Relaxed structures from a DFT study of gaseous SiMe2(NiPr2); name: (diisopropylamido)dimethylsilicon

They can include metastable forms and fragments. An ion may have rearranged or come apart. Learned potentials proposed many of the starting structures.

The neutral form of SiMe2(NiPr2) (8 C, 20 H, 1 N and 1 Si atoms, doublet), relaxed in ωB97X-D3(BJ):
30
pbc="F F F"
Si 1.359 0.748 -0.77
C 2.896 0.663 0.322
H 3.384 -0.322 0.322
H 3.63 1.393 -0.056
H 2.653 0.934 1.364
C 0.932 2.576 -0.969
H 0.719 3.034 0.012
H 0.077 2.762 -1.633
H 1.806 3.09 -1.402
C -1.993 1.217 0.307
C -1.346 0.013 -0.387
C -1.554 0.045 -1.904
N 0.07 -0.14 -0.013
C 0.397 -1.364 0.735
C -0.29 -1.394 2.104
C 0.135 -2.644 -0.068
H -1.845 1.158 1.396
H -1.557 2.163 -0.043
H -3.076 1.247 0.104
H -1.872 -0.883 -0.02
H -2.628 0.089 -2.149
H -1.125 -0.853 -2.372
H -1.072 0.924 -2.36
H 1.479 -1.326 0.928
H -1.386 -1.453 2.011
H -0.044 -0.487 2.678
H 0.04 -2.272 2.683
H -0.937 -2.779 -0.285
H 0.676 -2.612 -1.026
H 0.472 -3.53 0.492

The cation of SiMe2(NiPr2) (8 C, 20 H, 1 N and 1 Si atoms, charge +1, singlet), relaxed in ωB97X-D3(BJ):
30
pbc="F F F"
Si 1.185 0.971 0.47
C 1.07 2.765 0.118
H 0.139 3.082 -0.363
H 1.192 3.313 1.068
H 1.922 3.049 -0.523
C 2.686 0.385 1.351
H 3.228 -0.37 0.759
H 2.424 -0.072 2.319
H 3.361 1.233 1.538
C -2.142 1.098 0.156
C -1.234 0.207 -0.688
C -0.943 0.763 -2.08
N 0.031 -0.126 0.04
C 0.224 -1.573 0.378
C -0.859 -2.062 1.337
C 0.34 -2.421 -0.887
H -2.342 0.638 1.135
H -1.706 2.095 0.325
H -3.105 1.245 -0.354
H -1.75 -0.753 -0.822
H -1.884 0.903 -2.634
H -0.31 0.071 -2.654
H -0.44 1.741 -2.041
H 1.186 -1.636 0.908
H -1.856 -2.06 0.873
H -0.896 -1.441 2.245
H -0.641 -3.097 1.64
H -0.597 -2.436 -1.463
H 1.146 -2.052 -1.54
H 0.572 -3.461 -0.611

The anion of SiMe2(NiPr2) (8 C, 20 H, 1 N and 1 Si atoms, charge -1, singlet), relaxed in ωB97X-D3(BJ):
30
pbc="F F F"
Si -1.624 0.804 -0.504
C -2.788 -0.722 -0.166
H -2.686 -1.473 -0.971
H -2.604 -1.234 0.801
H -3.841 -0.385 -0.163
C -1.911 1.704 1.204
H -2.943 2.1 1.238
H -1.228 2.566 1.311
H -1.779 1.053 2.092
C 1.339 -0.036 1.895
C 0.302 -0.713 0.98
C 0.688 -2.176 0.693
N 0.005 0.042 -0.221
C 1.119 0.263 -1.133
C 0.832 -0.302 -2.533
C 1.52 1.745 -1.219
H 1.474 -0.599 2.836
H 1.006 0.984 2.142
H 2.327 0.037 1.406
H -0.635 -0.752 1.557
H 0.836 -2.747 1.627
H 1.625 -2.241 0.111
H -0.109 -2.659 0.107
H 2 -0.283 -0.745
H 0.627 -1.383 -2.47
H -0.063 0.19 -2.945
H 1.682 -0.14 -3.222
H 2.377 1.899 -1.901
H 0.661 2.331 -1.585
H 1.79 2.127 -0.222

The neutral form of SiMe(NiPr2) (7 C, 17 H, 1 N and 1 Si atoms, singlet), relaxed in ωB97X-D3(BJ):
26
pbc="F F F"
Si -0.23 0.242 2.114
C 0.863 1.772 2.432
H 0.512 2.664 1.883
H 0.834 2.011 3.507
H 1.918 1.602 2.157
C 1.848 0.016 -1.17
C 0.72 0.824 -0.52
C -0.16 1.527 -1.558
N -0.072 0.013 0.42
C -0.803 -1.12 -0.204
C -2.318 -0.965 -0.057
C -0.317 -2.469 0.331
H 2.474 0.671 -1.796
H 1.463 -0.788 -1.817
H 2.488 -0.441 -0.4
H 1.195 1.61 0.079
H -0.934 2.133 -1.061
H 0.45 2.194 -2.187
H -0.664 0.811 -2.228
H -0.576 -1.096 -1.28
H -2.611 -1.011 1.004
H -2.846 -1.769 -0.595
H -2.651 0.003 -0.461
H -0.81 -3.299 -0.2
H 0.771 -2.569 0.202
H -0.544 -2.564 1.405

The cation of SiMe(NiPr2) (7 C, 17 H, 1 N and 1 Si atoms, charge +1, doublet), relaxed in ωB97X-D3(BJ):
26
pbc="F F F"
Si -0.115 0.342 1.92
C 0.823 1.771 2.639
H 0.475 2.701 2.16
H 0.661 1.834 3.724
H 1.898 1.628 2.436
C 1.863 0.004 -1.268
C 0.753 0.838 -0.633
C -0.15 1.526 -1.652
N -0.057 0.006 0.311
C -0.822 -1.151 -0.244
C -2.318 -0.947 -0.017
C -0.306 -2.457 0.355
H 2.494 0.651 -1.894
H 1.46 -0.789 -1.915
H 2.502 -0.461 -0.502
H 1.227 1.619 -0.017
H -0.924 2.131 -1.157
H 0.454 2.194 -2.285
H -0.644 0.802 -2.317
H -0.625 -1.155 -1.324
H -2.552 -0.938 1.064
H -2.893 -1.768 -0.468
H -2.662 0.001 -0.456
H -0.828 -3.318 -0.088
H 0.773 -2.576 0.18
H -0.49 -2.486 1.445

The anion of SiMe(NiPr2) (7 C, 17 H, 1 N and 1 Si atoms, charge -1, doublet), relaxed in ωB97X-D3(BJ):
26
pbc="F F F"
Si -0.397 1.117 1.877
C -0.89 2.819 1.042
H -1.692 2.68 0.291
H -1.285 3.479 1.837
H -0.064 3.368 0.555
C 2.103 0.153 -0.848
C 0.666 0.697 -0.757
C -0.069 0.554 -2.101
N -0.092 0.155 0.357
C -0.266 -1.294 0.357
C -1.753 -1.673 0.402
C 0.504 -1.992 1.49
H 2.677 0.667 -1.641
H 2.119 -0.927 -1.076
H 2.616 0.309 0.113
H 0.759 1.776 -0.564
H -1.062 1.024 -2.032
H 0.494 1.035 -2.922
H -0.213 -0.506 -2.373
H 0.135 -1.694 -0.593
H -2.207 -1.256 1.315
H -1.897 -2.77 0.393
H -2.281 -1.238 -0.463
H 0.38 -3.09 1.442
H 1.578 -1.755 1.431
H 0.141 -1.635 2.467
